Relaxed structures: C2/m TaAs2(100) on I4/mcm Ta2Ni(110)

4 cells of TaAs2(100) on 5 of Ta2Ni(110), with [011] along [1-13]; the film is strained by +2.8% and −3.3% in the plane and +0.5% along its normal. The learned potential PET-MAD placed the film on the substrate, for up to three pairs of terminations. DFT then relaxed up to 6 Å on each side of the interface, with the rest of the substrate held and the rest of the film rigid, and the same atoms of each slab alone.

The interface (48 As, 30 Ni and 84 Ta atoms), relaxed in r2SCAN+rVV10:
162
Lattice="7.247 4.3605 0 -9.6627 8.721 0 0 0 38.4" pbc="T T F"
Ta -2.418 2.184 7.398
Ta 2.413 2.184 7.398
Ta -4.834 6.545 7.398
Ta -0.003 6.545 7.398
Ta -2.419 10.905 7.398
Ni -3.626 4.363 7.854
Ni -1.211 4.362 7.855
Ni 1.205 4.363 7.854
Ni 3.621 4.362 7.855
Ni 6.037 4.363 7.854
Ni -8.458 8.723 7.855
Ni -6.042 8.724 7.854
Ni -3.626 8.723 7.855
Ni -1.211 8.724 7.854
Ni 1.205 8.723 7.855
Ta -0.002 2.182 8.732
Ta -7.249 6.543 8.732
Ta -2.418 6.543 8.732
Ta 2.414 6.543 8.732
Ta -4.833 10.903 8.732
Ta -2.42 3.567 10.066
Ta 2.411 3.567 10.066
Ta -4.834 5.156 10.063
Ta -0.002 5.156 10.063
Ta 4.829 5.156 10.063
Ta -4.836 7.928 10.066
Ta -0.005 7.928 10.066
Ta -7.249 9.516 10.063
Ta -2.418 9.516 10.063
Ta -2.42 12.289 10.066
Ta 0 2.181 11.442
Ta -7.247 6.542 11.442
Ta -2.415 6.542 11.442
Ta 2.416 6.542 11.442
Ta -4.831 10.902 11.442
Ni -3.624 4.361 12.212
Ni -1.208 4.361 12.212
Ni 1.208 4.361 12.212
Ni 3.624 4.361 12.212
Ni 6.039 4.361 12.212
Ni -8.455 8.721 12.212
Ni -6.039 8.721 12.212
Ni -3.624 8.721 12.212
Ni -1.208 8.721 12.212
Ni 1.208 8.721 12.212
Ta -2.416 2.18 13.006
Ta 2.416 2.18 13.006
Ta -4.831 6.541 13.006
Ta 0 6.541 13.006
Ta -2.416 10.901 13.006
Ta 0.017 0.795 14.357
Ta -0.009 3.559 14.38
Ta 4.804 3.566 14.365
Ta -2.415 5.138 14.393
Ta 2.41 5.153 14.4
Ta -7.24 7.916 14.374
Ta -2.401 7.912 14.359
Ta 2.411 7.922 14.395
Ta -4.828 9.519 14.353
Ta 0.031 9.512 14.379
Ta 2.416 2.161 15.844
Ta -4.81 6.528 15.783
Ta 0.017 6.527 15.808
Ta 4.817 6.528 15.81
Ta -2.412 10.897 15.769
Ni -1.235 4.323 16.548
Ni 6.024 4.346 16.488
Ni -8.444 8.727 16.522
Ni -6.033 8.739 16.542
Ni -3.595 8.732 16.456
Ni -1.173 8.705 16.518
Ni -3.621 4.35 16.602
Ni 1.196 4.296 16.573
Ni 3.583 4.309 16.567
Ni 1.233 8.715 16.582
Ta -7.202 6.568 17.421
Ta -2.403 6.541 17.532
Ta 2.373 6.502 17.499
Ta -0.013 2.109 17.564
Ta -4.831 10.891 17.563
Ta -2.376 9.541 18.519
Ta -2.43 12.281 18.53
Ta 4.765 5.008 18.594
Ta -0.096 5.107 18.568
Ta -4.796 5.297 18.638
Ta -4.679 8.036 18.55
Ta -2.422 3.383 18.68
Ta 0.021 7.954 18.662
Ta 2.337 3.462 18.78
Ta -7.227 9.39 18.756
As 0.22 3.147 20.288
As -0.782 9.682 20.544
As 2.558 8.175 20.64
As -5.876 10.708 20.633
As 3.17 5.199 20.665
As -0.217 6.45 20.746
As -5.391 7.244 20.762
As -8.744 8.629 20.77
Ta -2.557 7.724 20.913
Ta -3.216 10.955 20.941
Ta -1.332 1.277 21.005
Ta -1.937 4.527 21.099
Ta 2.353 3.37 22.465
Ta 1.747 6.62 22.536
Ta -6.732 8.85 22.471
Ta 1.089 9.874 22.488
As 4.973 3.768 22.591
As -3.542 5.938 22.584
As -4.058 9.135 22.574
As -2.846 2.645 22.66
As 0.587 1.451 22.975
As -0.004 4.646 22.987
As -0.68 7.954 23.002
As -1.269 11.227 22.985
As -5.982 7.256 24.535
As -6.568 10.527 24.541
As 2.503 5.057 24.561
As 1.866 8.335 24.571
As -1.959 2.737 24.92
As 5.87 3.827 24.886
As -2.603 6.015 24.886
As -3.185 9.281 24.89
Ta 0.092 6.375 25.047
Ta -8.361 8.582 25.028
Ta 0.721 3.118 25.062
Ta -0.505 9.665 25.061
Ta -3.508 4.187 26.555
Ta 4.343 5.277 26.555
Ta -4.112 7.457 26.555
Ta -4.716 10.727 26.555
As -0.237 1.295 26.673
As -0.841 4.565 26.673
As -1.445 7.835 26.673
As -2.049 11.106 26.673
As 2.56 3.327 27.088
As -5.895 5.508 27.088
As 1.956 6.598 27.088
As -6.499 8.778 27.088
As -2.75 2.617 28.605
As 5.101 3.708 28.605
As -3.354 5.888 28.605
As -3.958 9.158 28.605
As 0.663 1.425 28.991
As 0.059 4.696 28.991
As -0.545 7.966 28.991
As -1.149 11.236 28.991
Ta 2.723 5.021 29.169
Ta -5.732 7.201 29.169
Ta 2.119 8.291 29.169
Ta -6.335 10.472 29.169
Ta -0.935 2.85 30.511
Ta -1.539 6.12 30.511
Ta -2.143 9.391 30.511
Ta -2.747 12.661 30.511
As 1.733 3.132 30.812
As 1.129 6.402 30.812
As -7.326 8.583 30.812
As 0.525 9.673 30.812
As -3.098 4.177 31.072
As 4.753 5.267 31.072
As -3.701 7.448 31.072
As -4.305 10.718 31.072

The strained slab of C2/m TaAs2(100) alone (48 As and 24 Ta atoms), relaxed in r2SCAN+rVV10:
72
Lattice="7.247 4.3605 0 -9.6627 8.721 0 0 0 24" pbc="T T F"
As 0.211 3.062 6.597
As -0.393 6.332 6.596
As -8.848 8.512 6.597
As -0.997 9.602 6.596
As 3.29 5.194 6.927
As -5.165 7.374 6.927
As 2.686 8.464 6.927
As -5.769 10.644 6.927
Ta -1.895 4.422 7.328
Ta 5.956 5.512 7.328
Ta -2.499 7.692 7.328
Ta -3.103 10.963 7.328
Ta 2.32 3.329 8.64
Ta 1.716 6.6 8.64
Ta -6.739 8.78 8.64
Ta 1.112 9.87 8.64
As 4.948 3.666 8.829
As -3.507 5.846 8.829
As 4.344 6.936 8.829
As -4.111 9.117 8.829
As 0.584 1.371 9.169
As -0.02 4.641 9.169
As -0.624 7.912 9.169
As -1.228 11.182 9.169
As 2.49 5.029 10.715
As -5.965 7.21 10.715
As 1.886 8.3 10.715
As -6.569 10.48 10.715
As -1.956 2.7 11.133
As 5.895 3.79 11.133
As -2.56 5.97 11.133
As -3.164 9.24 11.133
Ta 0.724 3.077 11.245
Ta 0.12 6.348 11.245
Ta -8.335 8.528 11.245
Ta -0.484 9.618 11.245
Ta -3.506 4.142 12.755
Ta 4.345 5.232 12.755
Ta -4.11 7.412 12.755
Ta -4.714 10.683 12.755
As -0.235 1.25 12.874
As -0.839 4.521 12.874
As -1.443 7.791 12.874
As -2.047 11.061 12.874
As 2.562 3.283 13.289
As -5.893 5.463 13.289
As 1.958 6.553 13.289
As -6.497 8.733 13.289
As -2.748 2.573 14.805
As 5.103 3.663 14.805
As -3.352 5.843 14.805
As -3.956 9.114 14.805
As 0.665 1.381 15.192
As 0.061 4.651 15.192
As -0.543 7.921 15.192
As -1.147 11.192 15.192
Ta 2.725 4.976 15.37
Ta -5.73 7.157 15.37
Ta 2.121 8.247 15.37
Ta -6.333 10.427 15.37
Ta -0.933 2.805 16.712
Ta -1.537 6.076 16.712
Ta -2.141 9.346 16.712
Ta -2.745 12.617 16.712
As 1.735 3.087 17.012
As 1.131 6.358 17.012
As -7.324 8.538 17.012
As 0.527 9.628 17.012
As -3.096 4.133 17.273
As 4.755 5.223 17.273
As -3.7 7.403 17.273
As -4.303 10.674 17.273

The interface (48 As, 30 Ni and 84 Ta atoms), relaxed in r2SCAN+rVV10:
162
Lattice="7.247 4.3605 0 -9.6627 8.721 0 0 0 38.4" pbc="T T F"
Ta -2.415 3.518 7.47
Ta 2.416 3.518 7.47
Ta -4.829 5.21 7.469
Ta 0.002 5.21 7.469
Ta 4.833 5.21 7.469
Ta -4.831 7.878 7.47
Ta 0 7.878 7.47
Ta -7.245 9.57 7.469
Ta -2.414 9.57 7.469
Ta -2.415 12.239 7.47
Ta 0 2.183 8.485
Ta -7.247 6.543 8.485
Ta -2.415 6.543 8.485
Ta 2.416 6.543 8.485
Ta -4.831 10.904 8.485
Ni -3.623 4.36 9.512
Ni -1.207 4.361 9.512
Ni 1.208 4.36 9.512
Ni 3.625 4.361 9.512
Ni 6.04 4.36 9.512
Ni -8.454 8.722 9.512
Ni -6.039 8.72 9.512
Ni -3.622 8.722 9.512
Ni -1.207 8.72 9.512
Ni 1.209 8.722 9.512
Ta 2.414 2.181 10.231
Ta -4.833 6.541 10.231
Ta -0.002 6.541 10.231
Ta 4.829 6.541 10.231
Ta -2.418 10.902 10.231
Ta 0.001 0.805 11.664
Ta -0.001 3.561 11.666
Ta 4.831 3.561 11.666
Ta -2.415 5.166 11.664
Ta 2.416 5.166 11.664
Ta -7.248 7.921 11.666
Ta -2.417 7.921 11.666
Ta 2.415 7.921 11.666
Ta -4.831 9.526 11.664
Ta 0.001 9.526 11.664
Ta -2.416 2.18 13.013
Ta 2.416 2.18 13.013
Ta -4.831 6.541 13.013
Ta 0 6.541 13.013
Ta -2.416 10.901 13.013
Ni -3.624 4.361 13.806
Ni -1.208 4.361 13.806
Ni 1.208 4.361 13.806
Ni 3.624 4.361 13.806
Ni 6.039 4.361 13.806
Ni -8.455 8.721 13.806
Ni -6.039 8.721 13.806
Ni -3.624 8.721 13.806
Ni -1.208 8.721 13.806
Ni 1.208 8.721 13.806
Ta -7.236 6.545 14.549
Ta 0.001 2.192 14.582
Ta -2.416 6.521 14.606
Ta 2.416 6.525 14.589
Ta -4.85 10.909 14.619
Ta -2.426 9.503 15.922
Ta -4.806 5.158 16.013
Ta 0.029 7.911 15.972
Ta -4.815 7.961 15.986
Ta -7.25 9.521 16.043
Ta -2.428 12.302 15.955
Ta -2.453 3.595 16.066
Ta 2.405 3.592 16.08
Ta -0.001 5.115 16.078
Ta 4.822 5.131 16.052
Ta -7.228 6.59 17.208
Ta -0.002 2.19 17.304
Ta -2.401 6.494 17.331
Ta 2.36 6.555 17.293
Ta -4.888 10.91 17.395
Ni -1.138 8.711 18.027
Ni 6.054 4.282 18.221
Ni -8.468 8.63 18.211
Ni 1.209 8.816 18.221
Ni -1.221 4.34 18.316
Ni 1.182 4.368 18.269
Ni -3.593 8.621 18.292
Ni -6.061 8.757 18.291
Ni 3.607 4.257 18.375
Ni -3.608 4.447 18.454
Ta -2.373 10.706 18.552
Ta 4.762 6.414 18.687
Ta -4.896 6.623 18.675
Ta 2.284 2.112 18.925
Ta -0.006 6.657 18.94
As 2.383 7.258 19.863
As -0.182 1.683 19.956
As -1.437 8.473 20.357
As 2.5 4.052 20.583
As -0.77 4.98 20.588
Ta -3.036 6.419 20.742
As -6.456 9.121 20.651
As -2.033 11.777 20.714
As -6.03 5.954 20.778
Ta 5.276 4.254 20.902
Ta -3.816 9.607 20.874
Ta -2.552 3.291 21.083
Ta 1.708 2.043 22.289
Ta 1.119 5.333 22.42
Ta 0.408 8.603 22.434
As -4.189 4.65 22.478
As 3.802 5.712 22.536
Ta -7.363 7.503 22.5
As -4.645 7.766 22.484
As -5.322 11.109 22.451
As -0.097 0.157 22.928
As -0.614 3.324 22.933
As -1.269 6.619 22.895
As -1.927 9.912 22.907
As 1.88 3.755 24.442
As 1.254 7.029 24.466
As -7.208 9.233 24.471
As 0.615 10.298 24.512
As -3.232 4.713 24.795
As 4.661 5.8 24.824
As -3.798 7.958 24.81
As -4.445 11.244 24.794
Ta -0.517 5.064 24.937
Ta 0.11 1.823 24.992
Ta -1.133 8.347 24.968
Ta -1.761 11.629 24.964
Ta 3.712 3.968 26.47
Ta -4.743 6.148 26.47
Ta 3.108 7.238 26.47
Ta -5.347 9.418 26.47
As -1.473 3.256 26.588
As 6.378 4.346 26.588
As -2.076 6.527 26.588
As -2.68 9.797 26.588
As 1.929 2.018 27.004
As 1.325 5.288 27.004
As -7.13 7.469 27.004
As 0.721 8.559 27.004
As -3.986 4.579 28.52
As 3.865 5.669 28.52
As -4.59 7.849 28.52
As -5.194 11.12 28.52
As 0.031 0.116 28.907
As -0.573 3.386 28.907
As -1.177 6.657 28.907
As -1.781 9.927 28.907
Ta 2.092 3.712 29.085
Ta -6.363 5.892 29.085
Ta 1.488 6.982 29.085
Ta -6.967 9.163 29.085
Ta -1.567 1.541 30.426
Ta -2.171 4.811 30.426
Ta -2.775 8.082 30.426
Ta -3.379 11.352 30.426
As 1.101 1.823 30.727
As 0.497 5.093 30.727
As -7.957 7.274 30.727
As -0.106 8.364 30.727
As 4.122 3.958 30.988
As -4.333 6.139 30.988
As 3.518 7.229 30.988
As -4.937 9.409 30.988

The interface (48 As, 30 Ni and 84 Ta atoms), relaxed in r2SCAN+rVV10:
162
Lattice="7.247 4.3605 0 -9.6627 8.721 0 0 0 38.4" pbc="T T F"
Ta 0.003 2.179 7.17
Ta -7.244 6.54 7.17
Ta -2.413 6.54 7.17
Ta 2.419 6.54 7.17
Ta -4.829 10.9 7.17
Ta -2.413 3.587 8.302
Ta 2.418 3.587 8.302
Ta -4.828 5.128 8.301
Ta 0.004 5.128 8.301
Ta 4.835 5.128 8.301
Ta -4.829 7.947 8.302
Ta 0.002 7.947 8.302
Ta -7.243 9.489 8.301
Ta -2.412 9.489 8.301
Ta -2.413 12.307 8.302
Ta -0.001 2.18 9.716
Ta -2.417 6.54 9.716
Ta 2.414 6.54 9.716
Ta -4.833 10.9 9.716
Ta -0.001 10.9 9.716
Ni -3.621 4.358 10.461
Ni -1.205 4.361 10.462
Ni 1.21 4.358 10.461
Ni 3.627 4.361 10.462
Ni 6.041 4.358 10.461
Ni -8.452 8.721 10.462
Ni -6.037 8.719 10.461
Ni -3.621 8.721 10.462
Ni -1.206 8.719 10.461
Ni 1.211 8.721 10.462
Ta -2.415 2.181 11.296
Ta 2.416 2.181 11.296
Ta -4.831 6.541 11.296
Ta 0.001 6.541 11.296
Ta -2.415 10.902 11.296
Ta 0 0.794 12.646
Ta 0 3.567 12.646
Ta 4.831 3.567 12.646
Ta -2.416 5.154 12.646
Ta 2.416 5.154 12.646
Ta -7.247 7.927 12.646
Ta -2.416 7.927 12.646
Ta 2.416 7.927 12.646
Ta -4.831 9.515 12.646
Ta 0 9.515 12.646
Ta -2.416 2.18 14.032
Ta 2.416 2.18 14.032
Ta -4.831 6.541 14.032
Ta 0 6.541 14.032
Ta -2.416 10.901 14.032
Ni 6.039 4.348 14.822
Ni -3.62 4.355 14.813
Ni -1.203 4.355 14.823
Ni 1.212 4.353 14.804
Ni 3.62 4.354 14.819
Ni -6.04 8.717 14.817
Ni -3.627 8.729 14.825
Ni 1.213 8.72 14.819
Ni -8.459 8.713 14.856
Ni -1.201 8.729 14.851
Ta -2.435 6.562 15.566
Ta -4.826 10.876 15.635
Ta -0.013 2.177 15.668
Ta -7.233 6.534 15.653
Ta 2.412 6.543 15.661
Ta 2.398 3.505 16.942
Ta 0.066 5.149 16.924
Ta 4.806 5.172 16.906
Ta -2.415 3.628 17
Ta -4.812 5.115 16.979
Ta -4.852 7.933 16.985
Ta 0.079 7.946 17.032
Ta -7.214 9.459 17.006
Ta -2.444 9.507 17.026
Ta -2.445 12.314 17.049
Ta -2.363 6.646 18.244
Ta -0.344 2.2 18.442
Ta -4.836 10.733 18.413
Ta -0.116 10.914 18.404
Ta 2.447 6.516 18.464
Ni 3.636 4.291 18.933
Ni 5.965 4.138 19.135
Ni 1.209 4.172 19.129
Ni -1.125 4.718 19.083
Ni -1.224 8.729 19.114
Ni -8.483 9.026 19.145
Ni -3.411 4.461 19.249
Ni -6.062 8.546 19.332
Ni 1.35 8.77 19.315
As -4.777 6.518 19.378
Ni -3.543 8.598 19.395
As 1.367 2.292 20.6
As 0.535 5.72 20.654
As -7.797 7.692 20.843
As 3.031 7.549 20.897
As -5.064 9.876 20.944
As 4.113 4.356 21.094
Ta -1.797 6.781 21.122
As -0.118 8.766 21.063
Ta -2.38 10.221 21.138
Ta -0.99 3.561 21.209
Ta -0.444 0.451 21.307
Ta 3.149 2.532 22.73
As -2.71 4.997 22.735
Ta 2.484 5.787 22.734
Ta -5.955 8.014 22.733
As -3.319 8.291 22.686
As 5.125 6.211 22.799
Ta 1.877 9.04 22.755
As -3.84 11.666 22.844
As 0.783 3.816 23.182
As 0.114 7.064 23.228
As -8.278 9.306 23.244
As -0.48 10.384 23.2
As 3.275 4.234 24.786
As -5.189 6.414 24.769
As 2.635 7.492 24.78
As -5.773 9.692 24.782
As -1.189 1.911 25.129
As -1.824 5.165 25.078
As -2.432 8.423 25.062
As -2.977 11.706 25.14
Ta 1.503 2.28 25.276
Ta 0.875 5.529 25.273
Ta -7.551 7.74 25.273
Ta 0.27 8.806 25.255
Ta -2.729 3.343 26.775
Ta 5.122 4.433 26.775
Ta -3.333 6.613 26.775
Ta -3.937 9.884 26.775
As 0.542 0.451 26.893
As -0.062 3.721 26.893
As -0.666 6.992 26.893
As -1.27 10.262 26.893
As 3.34 2.484 27.309
As -5.115 4.664 27.309
As 2.736 5.754 27.309
As -5.719 7.934 27.309
As -2.575 5.044 28.825
As 5.276 6.134 28.825
As -3.179 8.315 28.825
As -3.783 11.585 28.825
As 0.838 3.852 29.211
As 0.234 7.122 29.211
As -8.221 9.302 29.211
As -0.37 10.393 29.211
Ta 3.502 4.177 29.39
Ta -4.952 6.358 29.39
Ta 2.899 7.448 29.39
Ta -5.556 9.628 29.39
Ta -0.156 2.006 30.731
Ta -0.76 5.277 30.731
Ta -1.364 8.547 30.731
Ta -1.968 11.817 30.731
As 2.512 2.288 31.032
As 1.908 5.559 31.032
As -6.547 7.739 31.032
As 1.304 8.829 31.032
As -2.318 3.334 31.293
As 5.533 4.424 31.293
As -2.922 6.604 31.293
As -3.526 9.874 31.293
